Relaxed crystal structures

GeSi7 (I-42m), relaxed in r2SCAN+rVV10:
{"group": "I-42m", "cell": {"a": 5.458, "c": 10.913}, "sites": [["Ge", "2a", 0, 0, 0], ["Si", "2b", 0, 0, 0.5], ["Si", "4d", 0, 0.5, 0.25], ["Si", "8i", 0.2535, 0.2535, 0.1263]]}

GeSi7 (P63mc), relaxed in r2SCAN+rVV10:
{"group": "P6_3mc", "cell": {"a": 7.68, "c": 6.358}, "sites": [["Ge", "2b", "1/3", "2/3", 0], ["Si", "6c", 0.8338, 0.1662, -0.0008], ["Si", "2b", "1/3", "2/3", 0.3785], ["Si", "6c", 0.8353, 0.1647, 0.3713]]}

GeSi3 (R-3m), relaxed in r2SCAN+rVV10:
{"group": "R-3m", "cell": {"a": 7.754, "c": 9.486}, "sites": [["Ge", "6c", 0, 0, 0.1279], ["Si", "18h", 0.165, 0.835, 0.4576]]}

SnGe4Si11 (F-43m), relaxed in r2SCAN+rVV10:
{"group": "F-43m", "cell": {"a": 11.101}, "sites": [["Sn", "4a", 0, 0, 0], ["Ge", "16e", 0.1312, 0.1312, 0.1312], ["Si", "4b", 0.5, 0.5, 0.5], ["Si", "24g", 0.9978, 0.25, 0.25], ["Si", "16e", 0.6249, 0.6249, 0.6249]]}

GeSi7 (R-3m), relaxed in r2SCAN+rVV10:
{"group": "R-3m", "cell": {"a": 7.718, "c": 18.899}, "sites": [["Ge", "6c", 0, 0, 0.064], ["Si", "6c", 0, 0, 0.4375], ["Si", "18h", 0.8351, 0.1649, 0.2287], ["Si", "18h", 0.1666, 0.8334, 0.3959]]}

GeSi7 (I213), relaxed in r2SCAN+rVV10:
{"group": "I2_13", "cell": {"a": 10.912}, "sites": [["Ge", "8a", 0.1251, 0.1251, 0.1251], ["Si", "8a", 0.9982, 0.9982, 0.9982], ["Si", "12b", 0.2542, 0, 0.25], ["Si", "12b", 0.7506, 0, 0.25], ["Si", "24c", 0.6251, 0.124, 0.1259]]}
